Relaxed crystal structures

AgAuSc2O4 (P-6m2), relaxed in r2SCAN:
{"group": "P-6m2", "cell": {"a": 3.22, "c": 12.289}, "sites": [["Ag", "1c", "1/3", "2/3", 0], ["Au", "1f", "2/3", "1/3", 0.5], ["Sc", "2g", 0, 0, 0.2519], ["O", "2h", "1/3", "2/3", 0.1689], ["O", "2i", "2/3", "1/3", 0.3335]]}

Ag2AuSc3O6 (P-3m1), relaxed in r2SCAN:
{"group": "P-3m1", "cell": {"a": 3.214, "c": 18.493}, "sites": [["Au", "1a", 0, 0, 0], ["Ag", "2d", "1/3", "2/3", 0.6674], ["Sc", "1b", 0, 0, 0.5], ["Sc", "2d", "1/3", "2/3", 0.1651], ["O", "2c", 0, 0, 0.1107], ["O", "2d", "1/3", "2/3", 0.7796], ["O", "2d", "1/3", "2/3", 0.5552]]}

AgAuSc2O4 (R-3m), relaxed in r2SCAN:
{"group": "R-3m", "cell": {"a": 3.22, "c": 36.872}, "sites": [["Au", "3a", 0, 0, 0], ["Ag", "3b", 0, 0, 0.5], ["Sc", "6c", 0, 0, 0.2506], ["O", "6c", 0, 0, 0.0555], ["O", "6c", 0, 0, 0.4437]]}

Y2AgAuO4 (P-6m2), relaxed in r2SCAN:
{"group": "P-6m2", "cell": {"a": 3.529, "c": 12.233}, "sites": [["Ag", "1c", "1/3", "2/3", 0], ["Au", "1f", "2/3", "1/3", 0.5], ["Y", "2g", 0, 0, 0.2528], ["O", "2h", "1/3", "2/3", 0.1682], ["O", "2i", "2/3", "1/3", 0.3348]]}

AgAuSc2O4 (Pmmn), relaxed in r2SCAN:
{"group": "Pmmn", "origin": 2, "cell": {"a": 3.22, "b": 12.323, "c": 5.56}, "sites": [["Au", "2a", 0.25, 0.25, 0.0803], ["Ag", "2b", 0.25, 0.75, 0.411], ["Sc", "4e", 0.25, -0.0015, 0.7467], ["O", "4e", 0.25, 0.085, 0.08], ["O", "4e", 0.25, 0.5798, 0.4127]]}

AgMgAuHfO4 (Pmma), relaxed in r2SCAN:
{"group": "Pmma", "cell": {"a": 12.416, "b": 3.204, "c": 5.428}, "sites": [["Hf", "2a", 0, 0, 0], ["Mg", "2d", 0, 0.5, 0.5], ["Au", "2e", 0.25, 0, 0.33], ["Ag", "2f", 0.25, 0.5, 0.8197], ["O", "4i", 0.0852, 0, 0.3306], ["O", "4j", 0.0802, 0.5, 0.8346]]}

Ag2Au3Sc5O10 (C2/m), relaxed in r2SCAN:
{"group": "C2/m", "cell": {"a": 27.851, "b": 3.221, "c": 6.42, "beta": 106.75}, "sites": [["Au", "2a", 0, 0, 0], ["Au", "4i", 0.1993, 0, 0.0051], ["Ag", "4i", 0.3995, 0, -0.0029], ["Sc", "2d", 0, 0.5, 0.5], ["Sc", "4i", 0.1, 0, 0.5032], ["Sc", "4i", 0.3003, 0, 0.495], ["O", "4i", 0.0218, 0, 0.3307], ["O", "4i", 0.2215, 0, 0.3369], ["O", "4i", 0.8217, 0, 0.326], ["O", "4i", 0.4234, 0, 0.3388], ["O", "4i", 0.6236, 0, 0.3447]]}

Ag2Au3Sc5O10 (C2/m), relaxed in r2SCAN:
{"group": "C2/m", "cell": {"a": 5.574, "b": 16.094, "c": 6.423, "beta": 106.77}, "sites": [["Au", "2a", 0, 0, 0], ["Au", "4g", 0, 0.2008, 0], ["Ag", "4g", 0, 0.3984, 0], ["Sc", "2d", 0, 0.5, 0.5], ["Sc", "4h", 0, 0.1004, 0.5], ["Sc", "4h", 0, 0.302, 0.5], ["O", "4i", 0.1074, 0, 0.3302], ["O", "8j", 0.1096, 0.201, 0.3316], ["O", "8j", 0.1166, 0.4002, 0.3417]]}

Ag2Au3Sc5O10 (Cmcm), relaxed in r2SCAN:
{"group": "Cmcm", "cell": {"a": 16.095, "b": 5.574, "c": 12.299}, "sites": [["Au", "4c", 0, 0.3359, 0.25], ["Au", "8g", 0.2008, 0.3343, 0.25], ["Ag", "8g", 0.3985, 0.3318, 0.25], ["Sc", "4a", 0, 0, 0], ["Sc", "8e", 0.198, 0, 0], ["Sc", "8e", 0.3996, 0, 0], ["O", "8f", 0, 0.3361, 0.0849], ["O", "16h", 0.201, 0.3344, 0.0842], ["O", "16h", 0.4002, 0.3309, 0.0792]]}
